Relaxed structures from a DFT study of cyclo[C(CF3)CHC(CF3)OSiO] adsorbed on Cu(111)

They can include metastable forms and reference structures, such as a clean host or a free molecule. Learned potentials proposed many of the starting structures, and made any amorphous part.

A slab (C5Cu100F6HO2Si), relaxed in rev-vdW-DF2 with the first 50 atoms held:
115
Lattice="12.7551 0 0 -6.3776 11.0463 0 0 0 25" pbc="T T F"
Cu 1.275 0.736 6
Cu 3.826 0.736 6
Cu 6.378 0.736 6
Cu 8.929 0.736 6
Cu 11.48 0.736 6
Cu 0 2.946 6
Cu 2.551 2.946 6
Cu 5.102 2.946 6
Cu 7.653 2.946 6
Cu 10.204 2.946 6
Cu -1.276 5.155 6
Cu 1.275 5.155 6
Cu 3.826 5.155 6
Cu 6.378 5.155 6
Cu 8.929 5.155 6
Cu -2.551 7.364 6
Cu 0 7.364 6
Cu 2.551 7.364 6
Cu 5.102 7.364 6
Cu 7.653 7.364 6
Cu -3.827 9.573 6
Cu -1.276 9.573 6
Cu 1.275 9.573 6
Cu 3.826 9.573 6
Cu 6.378 9.573 6
Cu 0 0 8.083
Cu 2.551 0 8.083
Cu 5.102 0 8.083
Cu 7.653 0 8.083
Cu 10.204 0 8.083
Cu -1.276 2.209 8.083
Cu 1.276 2.209 8.083
Cu 3.826 2.209 8.083
Cu 6.378 2.209 8.083
Cu 8.929 2.209 8.083
Cu -2.551 4.418 8.083
Cu 0 4.418 8.083
Cu 2.551 4.418 8.083
Cu 5.102 4.418 8.083
Cu 7.653 4.418 8.083
Cu -3.827 6.628 8.083
Cu -1.276 6.628 8.083
Cu 1.275 6.628 8.083
Cu 3.826 6.628 8.083
Cu 6.378 6.628 8.083
Cu -5.102 8.837 8.083
Cu -2.551 8.837 8.083
Cu 0 8.837 8.083
Cu 2.551 8.837 8.083
Cu 5.102 8.837 8.083
Cu -0.002 1.453 10.112
Cu 7.647 1.475 10.149
Cu -1.299 3.704 10.116
Cu 5.097 5.892 10.142
Cu 7.651 5.899 10.144
Cu 1.264 8.104 10.147
Cu 3.823 8.103 10.141
Cu 6.377 8.103 10.145
Cu -0.008 10.312 10.15
Cu 2.545 10.314 10.149
Cu 5.097 10.304 10.145
Cu 2.542 1.503 10.198
Cu 5.091 1.475 10.151
Cu 10.201 1.481 10.153
Cu 1.293 3.687 10.164
Cu 3.804 3.673 10.185
Cu 6.366 3.685 10.152
Cu 8.923 3.691 10.16
Cu -2.543 5.89 10.18
Cu -0.014 5.883 10.173
Cu 2.542 5.892 10.154
Cu -3.83 8.103 10.151
Cu -1.285 8.102 10.153
Cu -5.103 10.314 10.15
Cu -2.561 10.318 10.152
Cu -0.048 2.897 12.07
Cu 1.253 0.724 12.214
Cu 3.828 0.729 12.219
Cu 6.371 0.738 12.215
Cu 8.913 0.739 12.212
Cu 11.458 0.719 12.193
Cu 5.106 2.937 12.208
Cu 7.641 2.947 12.216
Cu 10.174 2.946 12.221
Cu 1.287 5.197 12.208
Cu 3.845 5.178 12.184
Cu 6.378 5.163 12.198
Cu 8.897 5.168 12.222
Cu -2.57 7.386 12.227
Cu -0.019 7.394 12.214
Cu 2.547 7.395 12.194
Cu 5.099 7.383 12.199
Cu 7.641 7.375 12.215
Cu -3.839 9.581 12.215
Cu -1.288 9.585 12.216
Cu 1.265 9.586 12.212
Cu 3.813 9.577 12.206
Cu 6.368 9.572 12.212
Cu -1.326 5.189 12.325
Cu 2.557 2.939 12.468
Si -0.34 4.119 14.062
C 2.202 3.385 14.498
O 1.271 4.488 14.473
F 3.927 5.039 14.77
C 1.657 2.169 15.122
O -0.656 2.865 15.15
F 4.418 2.952 15.25
F 11.664 0.121 15.311
C 3.421 3.873 15.268
H 2.365 1.379 15.371
C 0.356 1.993 15.447
C -0.167 0.742 16.102
F -5.559 10.898 16.347
F 3.134 4.123 16.57
F 11.971 1.018 17.274

A slab (C5Cu100F6HO2Si), relaxed in rev-vdW-DF2 with the first 50 atoms held:
115
Lattice="12.7551 0 0 -6.3776 11.0463 0 0 0 25" pbc="T T F"
Cu 1.275 0.736 6
Cu 3.826 0.736 6
Cu 6.378 0.736 6
Cu 8.929 0.736 6
Cu 11.48 0.736 6
Cu 0 2.946 6
Cu 2.551 2.946 6
Cu 5.102 2.946 6
Cu 7.653 2.946 6
Cu 10.204 2.946 6
Cu -1.276 5.155 6
Cu 1.275 5.155 6
Cu 3.826 5.155 6
Cu 6.378 5.155 6
Cu 8.929 5.155 6
Cu -2.551 7.364 6
Cu 0 7.364 6
Cu 2.551 7.364 6
Cu 5.102 7.364 6
Cu 7.653 7.364 6
Cu -3.827 9.573 6
Cu -1.276 9.573 6
Cu 1.275 9.573 6
Cu 3.826 9.573 6
Cu 6.378 9.573 6
Cu 0 0 8.083
Cu 2.551 0 8.083
Cu 5.102 0 8.083
Cu 7.653 0 8.083
Cu 10.204 0 8.083
Cu -1.276 2.209 8.083
Cu 1.276 2.209 8.083
Cu 3.826 2.209 8.083
Cu 6.378 2.209 8.083
Cu 8.929 2.209 8.083
Cu -2.551 4.418 8.083
Cu 0 4.418 8.083
Cu 2.551 4.418 8.083
Cu 5.102 4.418 8.083
Cu 7.653 4.418 8.083
Cu -3.827 6.628 8.083
Cu -1.276 6.628 8.083
Cu 1.275 6.628 8.083
Cu 3.826 6.628 8.083
Cu 6.378 6.628 8.083
Cu -5.102 8.837 8.083
Cu -2.551 8.837 8.083
Cu 0 8.837 8.083
Cu 2.551 8.837 8.083
Cu 5.102 8.837 8.083
Cu 6.381 3.687 10.138
Cu 5.089 5.901 10.136
Cu 7.648 5.895 10.136
Cu -1.284 8.1 10.149
Cu -2.554 10.317 10.149
Cu -0.006 10.309 10.148
Cu -0.005 1.476 10.154
Cu 2.549 1.478 10.152
Cu 5.105 1.484 10.162
Cu 7.649 1.475 10.153
Cu 10.197 1.474 10.156
Cu -1.282 3.683 10.155
Cu 1.272 3.685 10.154
Cu 3.831 3.689 10.162
Cu 8.918 3.683 10.153
Cu -2.565 5.889 10.159
Cu -0.01 5.893 10.152
Cu 2.54 5.895 10.154
Cu -3.833 8.105 10.153
Cu 1.265 8.1 10.152
Cu 3.816 8.104 10.155
Cu 6.368 8.104 10.153
Cu -5.107 10.315 10.152
Cu 2.542 10.31 10.152
Cu 5.095 10.313 10.153
Cu 1.272 0.746 12.215
Cu 3.819 0.746 12.213
Cu 6.364 0.717 12.217
Cu 8.934 0.709 12.225
Cu 11.478 0.74 12.221
Cu 7.682 2.859 12.241
Cu 10.209 2.941 12.225
Cu -0.005 2.952 12.219
Cu 2.546 2.954 12.215
Cu 5.105 2.962 12.232
Cu -1.293 5.158 12.215
Cu 1.258 5.16 12.217
Cu 3.802 5.175 12.219
Cu 6.327 5.249 12.187
Cu 8.899 5.163 12.225
Cu -2.565 7.37 12.212
Cu -0.018 7.366 12.216
Cu 2.531 7.372 12.222
Cu 5.074 7.397 12.229
Cu 7.639 7.393 12.217
Cu -3.834 9.586 12.211
Cu -1.292 9.573 12.21
Cu 1.261 9.567 12.215
Cu 3.816 9.578 12.218
Cu 6.37 9.589 12.216
Si 7.153 4.145 13.99
O 5.914 3.79 15.149
O 8.252 4.893 15.094
F 3.327 4.834 15.692
F -3.537 7.496 15.708
C 5.637 4.64 16.144
C 7.835 5.627 16.129
C 6.542 5.571 16.631
C 8.892 6.566 16.649
C 4.227 4.505 16.659
F 3.958 3.233 17.034
F -2.725 5.905 16.962
H 6.251 6.229 17.445
F 4.007 5.314 17.718
F 8.469 7.225 17.749

A slab (C5Cu100F6HO2Si), relaxed in rev-vdW-DF2 with the first 50 atoms held:
115
Lattice="12.7551 0 0 -6.3776 11.0463 0 0 0 25" pbc="T T F"
Cu 1.275 0.736 6
Cu 3.826 0.736 6
Cu 6.378 0.736 6
Cu 8.929 0.736 6
Cu 11.48 0.736 6
Cu 0 2.946 6
Cu 2.551 2.946 6
Cu 5.102 2.946 6
Cu 7.653 2.946 6
Cu 10.204 2.946 6
Cu -1.276 5.155 6
Cu 1.275 5.155 6
Cu 3.826 5.155 6
Cu 6.378 5.155 6
Cu 8.929 5.155 6
Cu -2.551 7.364 6
Cu 0 7.364 6
Cu 2.551 7.364 6
Cu 5.102 7.364 6
Cu 7.653 7.364 6
Cu -3.827 9.573 6
Cu -1.276 9.573 6
Cu 1.275 9.573 6
Cu 3.826 9.573 6
Cu 6.378 9.573 6
Cu 0 0 8.083
Cu 2.551 0 8.083
Cu 5.102 0 8.083
Cu 7.653 0 8.083
Cu 10.204 0 8.083
Cu -1.276 2.209 8.083
Cu 1.276 2.209 8.083
Cu 3.826 2.209 8.083
Cu 6.378 2.209 8.083
Cu 8.929 2.209 8.083
Cu -2.551 4.418 8.083
Cu 0 4.418 8.083
Cu 2.551 4.418 8.083
Cu 5.102 4.418 8.083
Cu 7.653 4.418 8.083
Cu -3.827 6.628 8.083
Cu -1.276 6.628 8.083
Cu 1.275 6.628 8.083
Cu 3.826 6.628 8.083
Cu 6.378 6.628 8.083
Cu -5.102 8.837 8.083
Cu -2.551 8.837 8.083
Cu 0 8.837 8.083
Cu 2.551 8.837 8.083
Cu 5.102 8.837 8.083
Cu 7.651 1.48 10.149
Cu 6.37 3.682 10.149
Cu 8.925 3.691 10.149
Cu -3.833 8.109 10.15
Cu -1.283 8.103 10.143
Cu -2.56 10.304 10.136
Cu 0.003 10.317 10.135
Cu -0.008 1.479 10.153
Cu 2.546 1.465 10.162
Cu 5.094 1.466 10.159
Cu 10.199 1.483 10.153
Cu -1.282 3.69 10.152
Cu 1.27 3.683 10.154
Cu 3.82 3.681 10.152
Cu -2.557 5.906 10.16
Cu -0.004 5.896 10.156
Cu 2.546 5.894 10.154
Cu 5.095 5.893 10.152
Cu 7.646 5.895 10.152
Cu 1.271 8.107 10.155
Cu 3.82 8.105 10.153
Cu 6.37 8.107 10.155
Cu -5.111 10.312 10.15
Cu 2.546 10.318 10.153
Cu 5.093 10.318 10.153
Cu 3.816 0.727 12.228
Cu 1.244 0.754 12.223
Cu 6.387 0.751 12.212
Cu 8.924 0.751 12.217
Cu 11.46 0.751 12.22
Cu 2.541 2.946 12.215
Cu 5.091 2.947 12.212
Cu -0.015 2.959 12.217
Cu 7.646 2.959 12.211
Cu 10.192 2.961 12.217
Cu -1.287 5.168 12.216
Cu 1.267 5.157 12.218
Cu 3.815 5.153 12.215
Cu 6.362 5.154 12.211
Cu 8.918 5.168 12.213
Cu -2.56 7.389 12.232
Cu 0.007 7.365 12.225
Cu 2.544 7.365 12.221
Cu 5.081 7.362 12.215
Cu 7.62 7.357 12.216
Cu -3.943 9.577 12.235
Cu -1.193 9.585 12.188
Cu 1.294 9.582 12.228
Cu 3.812 9.58 12.217
Cu 6.326 9.58 12.225
Si -2.563 9.46 13.988
O -2.372 8.189 15.149
O -2.361 10.775 15.092
F -0.302 6.309 15.666
F 5.919 1.724 15.761
C -1.479 8.301 16.141
C -1.545 10.709 16.146
C -0.986 6.967 16.642
C -1.039 9.515 16.643
C 5.211 1.018 16.684
F 4.115 1.752 16.988
F -2.015 6.169 17.011
H -0.327 9.531 17.464
F -0.161 7.11 17.701
F 5.971 0.913 17.795

A slab (C5Cu100F6HO2Si), relaxed in rev-vdW-DF2 with the first 50 atoms held:
115
Lattice="12.7551 0 0 -6.3776 11.0463 0 0 0 25" pbc="T T F"
Cu 1.275 0.736 6
Cu 3.826 0.736 6
Cu 6.378 0.736 6
Cu 8.929 0.736 6
Cu 11.48 0.736 6
Cu 0 2.946 6
Cu 2.551 2.946 6
Cu 5.102 2.946 6
Cu 7.653 2.946 6
Cu 10.204 2.946 6
Cu -1.276 5.155 6
Cu 1.275 5.155 6
Cu 3.826 5.155 6
Cu 6.378 5.155 6
Cu 8.929 5.155 6
Cu -2.551 7.364 6
Cu 0 7.364 6
Cu 2.551 7.364 6
Cu 5.102 7.364 6
Cu 7.653 7.364 6
Cu -3.827 9.573 6
Cu -1.276 9.573 6
Cu 1.275 9.573 6
Cu 3.826 9.573 6
Cu 6.378 9.573 6
Cu 0 0 8.083
Cu 2.551 0 8.083
Cu 5.102 0 8.083
Cu 7.653 0 8.083
Cu 10.204 0 8.083
Cu -1.276 2.209 8.083
Cu 1.276 2.209 8.083
Cu 3.826 2.209 8.083
Cu 6.378 2.209 8.083
Cu 8.929 2.209 8.083
Cu -2.551 4.418 8.083
Cu 0 4.418 8.083
Cu 2.551 4.418 8.083
Cu 5.102 4.418 8.083
Cu 7.653 4.418 8.083
Cu -3.827 6.628 8.083
Cu -1.276 6.628 8.083
Cu 1.275 6.628 8.083
Cu 3.826 6.628 8.083
Cu 6.378 6.628 8.083
Cu -5.102 8.837 8.083
Cu -2.551 8.837 8.083
Cu 0 8.837 8.083
Cu 2.551 8.837 8.083
Cu 5.102 8.837 8.083
Cu 7.65 1.473 10.149
Cu 6.373 3.685 10.148
Cu 8.927 3.683 10.147
Cu -1.291 8.106 10.147
Cu -2.559 10.314 10.136
Cu -0.004 10.314 10.142
Cu -0.004 1.474 10.153
Cu 2.545 1.477 10.157
Cu 5.099 1.476 10.153
Cu 10.203 1.472 10.151
Cu -1.281 3.684 10.152
Cu 1.267 3.69 10.154
Cu 3.82 3.687 10.153
Cu -2.557 5.899 10.156
Cu -0.013 5.901 10.163
Cu 2.541 5.897 10.155
Cu 5.095 5.895 10.153
Cu 7.65 5.893 10.154
Cu -3.826 8.1 10.152
Cu 1.26 8.105 10.162
Cu 3.816 8.103 10.154
Cu 6.372 8.104 10.155
Cu -5.102 10.309 10.159
Cu 2.548 10.312 10.151
Cu 5.098 10.311 10.154
Cu 1.264 0.745 12.22
Cu 8.924 0.744 12.214
Cu 11.472 0.739 12.219
Cu 3.816 0.762 12.223
Cu 6.382 0.767 12.22
Cu -0.009 2.947 12.216
Cu 7.64 2.949 12.209
Cu 10.194 2.941 12.213
Cu 2.539 2.958 12.217
Cu 5.089 2.96 12.213
Cu -1.284 5.14 12.223
Cu 8.9 5.128 12.217
Cu 1.26 5.165 12.224
Cu 3.81 5.165 12.217
Cu 6.357 5.157 12.212
Cu -0.025 7.378 12.24
Cu 2.533 7.373 12.222
Cu 5.085 7.369 12.216
Cu 7.626 7.362 12.218
Cu -3.831 9.587 12.228
Cu 1.273 9.589 12.215
Cu 3.818 9.579 12.218
Cu 6.368 9.577 12.219
Cu -1.259 9.664 12.199
Cu -2.601 7.281 12.255
Si -2.206 8.63 13.998
O -3.361 9.276 15.122
O -0.936 8.383 15.151
F 1.939 0.821 15.632
F 1.576 9.458 15.874
C -2.982 10.073 16.126
C -0.747 9.182 16.198
C -4.085 10.984 16.605
C -1.706 10.072 16.666
C 0.64 9.073 16.782
F -5.196 10.283 16.927
F 0.927 7.798 17.133
H -1.469 10.737 17.492
F 2.673 0.649 17.688
F 0.779 9.853 17.875
